Relaxed structures: amorphous Zr59Ta27Hf14 oxide

A learned potential made each cell by melting and quenching, and DFT then relaxed it at 0 K.

A cell of the glass, with its volume free (Hf5O68Ta8Zr19), relaxed in r2SCAN+rVV10:
100
Lattice="10.8309 0 0 0 10.8309 0 0 0 10.8309" pbc="T T T"
Ta 2.771 10.476 0.128
O 7.159 0.341 0.338
O 9.993 4.742 0.409
Ta 10.327 9.151 0.62
O 7.488 2.974 0.689
O 4.897 3.213 0.762
Zr 7.516 7.169 0.843
O 2.02 3.566 0.909
O 10.017 2.298 1.054
O 3.757 9.075 1.115
O 0.114 7.372 1.196
O 5.922 5.64 1.301
O 2.817 6.586 1.307
Zr 3.701 4.674 1.434
O 8.484 8.921 1.381
O 2.305 0.583 1.622
Zr 5.874 1.634 1.6
O 10.816 10.184 2.066
O 5.519 10.487 2.14
Zr 8.789 4.011 2.183
O 8.232 5.957 2.372
O 6.421 7.906 2.551
Ta 1.259 7.178 2.652
Zr 7.347 9.862 2.906
O 7.451 1.261 3.111
O 2.218 8.732 3.15
O 4.418 4.903 3.309
Zr 4.401 9.114 3.28
O 5.108 2.147 3.421
Hf 6.184 5.97 3.386
Zr 1.498 10.806 3.44
O 10.181 3.684 3.514
O 7.15 3.926 3.525
O 1.701 5.482 3.474
O 1.804 1.936 3.996
O 10.805 7.505 3.956
O 9.025 9.859 3.974
O 4.45 7.217 4.074
O 3.43 10.695 4.223
O 6.106 9.529 4.497
Ta 6.87 2.355 4.711
Hf 0.87 3.561 4.807
Zr 3.218 5.808 4.917
Zr 3.766 1.88 4.964
O 0.52 0.02 5.229
O 2.92 3.76 5.164
O 6.599 6.013 5.435
O 8.481 1.339 5.567
O 5.308 3.351 5.65
O 9.399 5.72 5.619
Ta 9.537 10.456 5.633
O 5.764 1.026 5.653
Zr 0.05 7.06 5.924
O 2.096 7.55 5.948
O 1.19 5.212 6.101
O 7.753 3.569 6.205
O 0.241 2.614 6.495
O 8.02 9.512 6.482
O 10.259 8.83 6.629
Zr 6.094 10.069 6.578
Ta 7.89 5.559 6.711
O 4.653 8.791 6.76
O 3.045 1.38 6.931
O 3.797 5.84 6.886
Zr 9.126 2.479 7.341
Zr 4.965 4.292 7.343
O 9.883 0.406 7.536
Hf 2.912 8.525 7.545
Zr 1.099 0.964 7.723
O 1.598 9.934 7.721
O 8.499 7.003 7.876
Zr 1.988 5.359 7.996
O 0.182 6.641 8.095
O 3.106 3.667 8.248
O 9.157 4.499 8.156
O 6.476 5.238 8.188
O 5.315 0.282 8.265
Hf 9.025 9.002 8.328
O 7.175 9.498 8.709
Zr 4.016 1.707 8.802
O 7.972 1.961 8.839
O 5.496 3.044 8.95
O 2.683 7.051 8.943
O 10.654 2.19 9.316
Ta 9.763 5.835 9.383
O 0.704 4.738 9.487
O 3.814 9.265 9.468
O 2.199 1.039 9.557
Zr 5.809 10.011 10.021
O 9.418 7.743 10.053
O 9.563 10.33 10.06
Zr 6.229 4.42 10.324
O 4.343 5.394 10.268
O 7.908 5.662 10.304
Hf 8.743 1.38 10.5
Zr 3.9 7.407 10.584
O 5.91 7.992 10.592
O 1.242 9.406 10.606
O 4.513 0.753 10.706
Ta 0.429 3.31 10.814

A cell of the glass, with its volume free (Hf4O71Ta10Zr19), relaxed in r2SCAN+rVV10:
104
Lattice="10.9066 0 0 0 10.9066 0 0 0 10.9066" pbc="T T T"
Ta 3.912 4.021 0.009
Ta 4.611 8.581 0.059
O 5.976 0.964 0.25
O 2.612 7.967 0.218
O 5.754 4.704 0.327
O 0.782 1.565 0.56
O 9.812 3.643 0.864
O 8.162 1.5 1.043
Zr 9.82 5.81 1.006
O 1.081 5.751 1.144
O 10.686 7.901 1.077
Ta 1.329 9.13 1.14
O 4.684 9.934 1.227
O 8.332 7.292 1.413
O 7.392 9.982 1.544
O 3.318 4.377 1.681
Ta 9.045 9.076 1.667
O 7.906 4.835 1.799
Zr 6.473 6.419 1.763
O 4.602 7.43 1.976
O 2.19 10.742 1.952
Ta 8.435 2.958 2.097
Zr 6.08 0.513 2.204
O 10.64 10.132 2.3
Ta 0.715 1.237 2.41
O 6.409 2.612 2.57
O 1.389 2.911 2.823
Zr 1.647 4.909 2.908
O 9.813 1.751 3.029
O 10.334 5.158 2.994
O 1.653 8.538 3.138
O 5.466 5.27 3.276
O 4.643 0.161 3.583
O 6.531 7.502 3.615
O 8.961 8.632 3.596
O 2.901 6.164 3.874
Zr 2.822 10.149 3.911
Ta 4.534 7.058 3.991
O 7.201 0.321 4.075
O 8.148 3.181 4.118
O 1.396 0.667 4.169
O 4.36 2.998 4.217
Ta 6.077 3.779 4.171
Zr 0.005 8.711 4.391
O 4.214 8.807 4.75
Zr 8.837 1.173 4.932
Zr 9.647 4.648 4.88
O 7.805 5.491 4.913
O 0.898 4.736 5.062
Hf 8.008 7.484 5.094
O 10.109 10.501 5.073
O 10.084 7.057 5.219
Hf 5.595 10.458 5.363
O 10.229 2.6 5.698
O 4.998 6.449 5.735
O 1.526 9.355 5.659
O 3.34 0.178 5.869
O 7.07 9.144 5.912
Zr 3.776 2.317 6.026
O 5.656 1.371 6.077
O 5.837 3.834 6.093
Zr 0.838 0.478 6.212
O 1.791 2.284 6.37
O 7.872 1.996 6.573
Ta 1.157 4.15 6.84
O 3.106 4.308 6.758
O 9.916 4.731 6.991
O 8.295 7.328 7.231
O 5.12 9.804 7.329
O 10.103 0.595 7.387
Zr 4.246 5.9 7.501
Zr 3.082 9.432 7.457
Ta 6.252 2.669 7.644
Zr 9.37 2.54 7.81
O 3.084 7.513 7.773
O 4.353 1.952 8.036
O 1.192 5.698 8.004
Zr 6.874 8.767 7.98
O 1.453 10.538 7.992
O 0.407 3.037 8.332
Zr 9.836 6.421 8.271
O 5.902 6.891 8.304
O 5.288 4.239 8.544
O 7.718 3.696 8.552
O 8.366 9.942 8.588
O 10.799 8.107 8.733
O 6.618 1.156 8.812
Zr 10.47 10.091 8.994
O 3.634 9.782 9.53
Hf 4.721 0.647 9.619
O 9.455 1.6 9.645
Zr 6.648 5.462 9.553
O 3.701 5.779 9.798
O 8.478 6.202 9.817
O 6.085 9.628 9.866
O 10.684 5.322 10.01
Zr 1.737 6.171 10.035
O 2.033 4.067 10.229
Hf 7.75 0.236 10.327
Zr 0.241 3.068 10.361
O 0.895 10.059 10.553
O 3.878 2.171 10.672
O 6.037 7.241 10.844
O 9.314 9.903 10.829

A cell of the glass, with its volume free (Hf5O68Ta8Zr19), relaxed in r2SCAN+rVV10:
100
Lattice="10.7336 0 0 0 10.7336 0 0 0 10.7336" pbc="T T T"
O 3.664 2.838 0.077
Hf 9.294 4.982 0.195
O 6.423 2.502 0.327
O 7.131 10.314 0.424
Ta 8.572 8.87 0.457
O 5.045 8.833 0.678
Zr 2.978 0.897 0.886
Ta 5.028 3.927 0.926
O 0.481 5.275 0.973
Zr 4.303 7.092 1.062
O 9.006 1.438 1.189
O 0.895 1.895 1.314
O 3.327 4.974 1.353
O 2.225 7.25 1.393
O 2.32 9.851 1.473
O 5.793 5.694 1.571
O 10.01 8.935 1.606
O 4.998 0.572 1.725
O 8.343 4.207 1.764
O 7.432 8.334 1.974
Ta 5.915 9.651 2.242
Zr 7.711 2.421 2.377
O 5.54 3.036 2.53
Ta 1.822 5.453 2.529
Zr 1.06 8.839 2.543
O 2.904 1.555 2.879
O 5.076 7.804 2.934
O 7.272 0.142 3.143
O 0.482 6.779 3.128
Zr 0.723 1.894 3.345
O 1.465 3.872 3.416
O 0.42 10.583 3.489
Zr 6.643 6.437 3.601
O 9.376 2.074 3.732
O 3.14 6.206 3.743
Zr 4.675 1.411 3.799
O 4.807 10.014 3.882
O 8.579 6.09 4.184
O 6.832 2.219 4.51
O 2.2 8.875 4.457
O 5.512 5.296 4.588
Zr 4.093 8.169 4.745
Ta 10.238 6.656 4.841
Zr 8.253 0.746 4.937
O 10.246 8.498 4.878
O 4.298 3.052 4.992
O 1.53 1.436 5.174
O 6.211 7.805 5.205
Zr 3.538 4.87 5.324
O 1.121 5.626 5.373
Hf 0.749 10.03 5.466
O 4.931 0.911 6.007
O 10.015 0.569 6.062
O 7.887 9.805 6.227
Hf 5.938 2.723 6.345
O 3.642 6.742 6.274
O 10.008 6.442 6.749
O 4.41 9.049 6.748
O 7.859 1.632 6.819
O 2.314 3.793 6.765
Hf 1.157 1.952 7.021
O 7.405 4.064 7.005
Zr 6.559 8.553 7.099
O 1.821 10.554 7.118
O 10.431 3.479 7.156
O 4.836 4.439 7.188
Zr 0.869 5.174 7.369
O 7.703 6.876 7.569
O 10.352 9.168 7.593
Zr 4.185 0.239 7.793
Zr 8.797 10.667 7.933
O 1.737 7.029 8.004
Ta 3.557 7.653 8.057
O 2.83 1.801 8.173
Hf 8.743 3.054 8.202
O 5.444 2.128 8.334
Zr 6.465 5.377 8.255
O 5.402 7.187 8.331
O 6.167 10.347 8.339
O 10.454 1.241 8.447
Zr 9.502 7.431 8.475
Zr 3.671 3.539 8.746
O 3.069 9.307 8.88
O 8.141 8.923 9.012
Zr 1.042 9.796 8.997
O 2.067 4.682 9.142
O 10.44 5.695 9.172
O 8.041 1.41 9.283
O 7.946 4.568 9.417
O 5.227 4.653 9.818
O 3.486 6.868 9.886
O 0.426 8.09 9.927
O 4.383 0.49 9.976
Ta 6.242 0.891 10.023
O 9.969 3.215 10.032
O 1.48 0.637 10.134
O 9.798 10.312 10.146
Zr 1.49 6.382 10.227
Ta 10.362 1.43 10.636
O 8.716 7.007 10.634

A cell of the glass, with its volume free (Hf4O66Ta8Zr19), relaxed in r2SCAN+rVV10:
97
Lattice="10.6177 0 0 0 10.6177 0 0 0 10.6177" pbc="T T T"
Zr 2.539 1.522 0.195
O 9.006 3.982 0.246
Zr 9.99 5.921 0.151
O 6.604 2.894 0.333
O 10.108 7.993 0.458
Zr 9.928 2.17 0.736
O 8.004 6.41 0.778
Ta 0.683 9.328 0.992
O 4.05 9.273 0.973
O 0.958 5.178 1.064
Zr 7.346 8.345 1.131
O 4.304 1.202 1.215
Ta 6.916 4.622 1.223
O 10.074 0.164 1.312
Zr 4.085 7.156 1.289
O 2.009 7.888 1.395
O 1.245 2.66 1.453
Zr 6.486 1.241 1.593
O 5.464 5.605 1.72
O 2.038 0.183 1.848
O 7.667 10.114 2.082
O 8.504 1.945 2.289
Ta 1.973 4.258 2.407
O 3.63 3.447 2.559
O 5.673 8.109 2.562
Ta 3.733 10.472 2.634
O 8.252 4.766 2.727
O 6.275 3.083 2.778
O 2.863 6.073 2.758
O 0.397 9.047 2.975
O 0.073 6.414 3.092
O 8.087 7.633 3.088
O 5.441 0.598 3.349
Ta 1.647 7.579 3.351
Zr 9.221 0.054 3.461
O 3.141 8.878 3.559
O 10.553 1.492 3.908
Ta 9.014 6.173 3.921
O 3.038 1.127 4.069
Zr 8.004 3.071 4.103
O 1.3 4.098 4.116
Zr 4.715 2.658 4.152
Ta 6.312 7.891 4.351
O 7.822 1.14 4.744
Hf 1.313 0.584 5.045
O 7.189 6.298 5.011
O 4.788 6.8 5.019
O 7.644 9.21 4.984
O 9.074 4.514 5.069
O 10.324 9.93 5.121
O 6.413 3.558 5.226
O 4.005 4.213 5.244
O 2.052 7.043 5.184
O 9.789 6.996 5.507
O 5.23 9.163 5.48
Zr 2.17 4.988 5.77
Hf 6.493 0.072 6.031
O 4.933 1.464 6.059
O 2.378 9.666 6.133
Zr 5.609 5.257 6.252
Zr 3.666 7.998 6.395
Zr 9.343 8.853 6.528
O 0.479 4.81 6.76
O 1.084 1.236 6.916
Hf 9.191 5.511 6.953
O 8.241 10.498 7.152
O 2.588 3.383 7.27
O 3.126 6.061 7.308
O 8.203 7.421 7.334
O 7.289 4.959 7.493
O 5.519 7.01 7.547
O 9.282 3.401 7.829
Zr 4.486 2.23 7.899
O 0.092 9.104 7.942
Zr 0.638 3.056 8.004
O 4.882 4.206 7.968
O 5.865 9.996 8.002
Zr 1.736 10.135 8.053
O 6.489 1.924 8.293
O 3.289 8.7 8.342
Ta 3.143 4.872 8.945
O 9.304 5.934 8.949
Zr 7.017 6.852 8.88
O 3.535 0.685 8.985
Zr 7.628 0.008 9.07
Zr 7.636 3.422 9.059
O 1.297 4.677 9.192
Hf 4.671 9.53 9.604
O 0.736 1.908 9.682
O 3.472 3.134 9.82
O 7.921 8.738 9.757
O 8.641 1.54 9.875
O 6.653 5.059 9.907
O 1.632 10.099 10.143
O 3.548 6.095 10.283
O 5.674 7.796 10.397
O 6.188 0.006 10.551

A cell of the glass, with its volume free (Hf4O71Ta10Zr19), relaxed in r2SCAN+rVV10:
104
Lattice="11.0731 0 0 0 11.0731 0 0 0 11.0731" pbc="T T T"
O 9.593 0.521 0.019
O 6.028 6.778 0.037
O 2.028 2.436 0.051
Hf 0.581 0.865 0.217
O 10.2 6.173 0.179
Ta 3.56 1.364 0.494
O 0.425 9.918 0.487
Zr 8.766 2.727 0.671
O 1.446 7.433 0.751
O 3.73 8.559 0.936
O 10.765 2.611 1.007
O 7.487 9.059 1.251
Zr 9.526 9.711 1.3
Zr 6.572 5.126 1.455
O 1.703 5.044 1.647
Zr 3.288 6.582 1.62
O 4.565 4.934 1.833
O 4.252 0.101 1.857
O 7.988 1.484 1.924
O 3.564 2.575 2.018
O 8.678 4.413 1.953
Zr 0.133 6.508 1.953
Zr 5.417 9.33 2.034
O 1.551 0.963 2.12
Zr 1.378 3.179 2.098
O 10.206 8.2 2.257
O 6.182 3.265 2.517
O 5.023 7.287 2.784
O 10.046 10.996 2.819
O 1.983 7.038 3.194
Hf 2.791 0.057 3.44
Ta 4.474 3.56 3.403
O 7.034 5.62 3.404
O 6.433 10.758 3.428
O 10.988 3.672 3.557
O 3.796 9.408 3.591
Zr 7.133 1.725 3.665
O 6.91 8.405 3.752
O 10.442 6.214 3.905
O 2.506 3.344 4.005
Zr 8.958 4.672 4.001
O 1.251 9.942 4.221
O 4.516 5.195 4.433
Ta 6.043 6.842 4.523
Zr 2.511 8.247 4.623
Zr 10.467 10.921 4.647
O 5.315 2.331 4.655
O 8.216 3.031 4.662
O 8.348 0.39 5.009
Ta 7.234 9.896 4.968
O 3.329 0.832 5.092
O 9.295 9.183 5.12
Hf 0.952 3.688 5.278
O 0.51 1.503 5.449
O 8.204 6.337 5.384
O 4.295 7.504 5.44
Zr 9.989 7.353 5.501
O 2.11 5.308 5.795
O 10.186 4.524 5.965
O 5.735 10.539 5.957
O 0.903 7.736 6.155
O 6.695 8.252 6.214
O 5.917 5.777 6.299
Ta 3.901 5.269 6.364
O 2.9 9.35 6.451
Zr 4.475 1.395 6.603
O 4.019 3.49 6.793
Zr 4.809 8.976 7.12
O 0.367 10.383 7.101
Ta 0.83 1.277 7.434
O 9.734 1.752 7.427
O 0.786 3.24 7.409
Zr 7.493 6.542 7.397
O 9.434 7.339 7.465
O 2.634 1.247 7.618
Ta 1.41 8.878 7.599
O 8.069 4.48 7.679
Ta 9.942 3.803 7.779
O 6.151 1.898 7.887
O 3.743 6.491 7.864
O 4.654 10.764 8.074
O 5.841 7.913 8.673
O 10.564 5.275 8.75
O 2.878 8.845 8.885
O 5.588 4.854 8.984
O 7.71 10.31 8.978
Zr 6.963 3.341 9.05
O 0.48 8.103 9.134
Hf 9.104 0.776 9.162
O 0.22 0.874 9.238
O 8.05 6.698 9.419
Zr 5.939 0.276 9.484
O 9.205 2.984 9.5
Ta 4.774 6.401 9.543
Ta 9.988 6.961 9.597
O 7.46 1.557 10.121
O 4.895 1.828 10.397
Zr 7.233 8.516 10.367
O 9.279 8.651 10.461
O 3.367 6.118 10.644
O 2.551 11.03 10.749
Zr 2.114 8.977 10.814
O 5.689 9.9 10.85
O 7.156 3.98 11.002

A cell of the glass, with its volume free (Hf5O68Ta8Zr19), relaxed in r2SCAN+rVV10:
100
Lattice="10.6012 0 0 0 10.6012 0 0 0 10.6012" pbc="T T T"
O 6.64 3.642 0.118
O 0.493 5.427 0.134
Zr 2.138 6.751 0.229
Ta 0.686 2.086 0.364
O 3.514 5.188 0.374
O 8.748 4.784 0.474
O 3.411 10.116 0.643
O 2.237 3.068 0.761
O 0.696 8.318 0.847
Zr 7.535 10.095 0.921
Ta 8.181 2.788 0.964
O 4.846 2.044 1.102
Zr 6.842 5.635 1.133
Ta 4.759 8.613 1.244
O 10.226 3.164 1.766
Zr 1.743 9.89 1.816
O 5.921 7.4 2.012
O 0.729 1.024 2.117
O 8.339 1.15 2.116
Hf 10.13 5.353 2.098
O 3.066 7.954 2.081
Hf 3.365 4.422 2.221
O 5.378 4.758 2.226
O 1.693 5.875 2.209
O 5.618 10.19 2.211
O 8.465 6.504 2.307
O 7.661 3.767 2.544
O 8.019 9.267 2.724
Ta 4.746 1.267 2.763
O 3.153 0.331 3.251
O 1.98 3.458 3.393
O 4.345 3.044 3.649
O 1.381 9.016 3.617
Zr 0.264 2.42 3.73
O 6.311 1.633 3.844
Ta 2.004 7.159 3.788
O 9.865 4.319 3.872
O 3.581 5.753 3.898
O 0.069 6.709 3.866
Zr 7.9 0.322 4.033
Zr 6.27 3.96 4.015
Zr 7.943 7.602 4.041
O 6.595 5.99 4.274
O 9.126 1.724 4.751
O 3.457 8.145 4.815
O 8.973 9.327 5.007
O 0.864 0.679 5.055
O 6.343 8.442 5.173
Zr 3.019 3.774 5.296
Zr 4.995 6.836 5.339
Zr 2.706 10.271 5.251
O 0.855 3.403 5.517
Zr 10.391 5.29 5.589
O 1.748 6 5.571
O 4.681 10.536 5.631
O 2.945 1.865 5.725
O 8.808 6.672 5.744
O 7.428 3.724 5.805
O 4.963 4.563 5.815
O 7.361 0.525 6.186
O 1.39 8.77 6.234
Hf 10.372 9.964 6.217
Zr 8.486 2.245 6.803
Ta 5.927 10.127 6.949
Hf 1.225 2.196 7.127
O 6.374 6.518 7.119
O 3.957 6.872 7.23
O 10.038 1.024 7.331
O 9.929 3.626 7.34
O 2.591 3.791 7.354
Zr 6.353 4.504 7.423
Zr 1.939 7.098 7.397
O 2.016 0.32 7.513
O 10.584 6.169 7.614
Zr 8.407 7.195 7.66
O 6.95 8.747 7.931
O 9.751 8.902 7.857
O 4.317 9.326 8.05
O 7.141 2.744 8.255
O 8.158 5.263 8.297
O 5.751 0.756 8.362
O 4.928 3.894 8.815
Zr 5.346 7.588 8.754
O 2.255 5.827 8.971
O 1.132 2.878 9.139
O 1.614 8.418 9.069
Zr 9.881 4.711 9.195
Zr 3.008 10.437 9.166
O 3.705 1.784 9.416
Hf 2.932 3.931 9.379
Ta 5.651 2.214 9.651
O 9.289 7.235 9.707
Ta 10.335 8.752 9.738
O 6.346 6.366 9.943
O 9.536 2.57 10.108
O 1.149 0.294 10.305
O 3.941 7.727 10.279
O 6.075 9.11 10.463
O 9.201 10.015 10.486
O 7.128 1.289 10.598
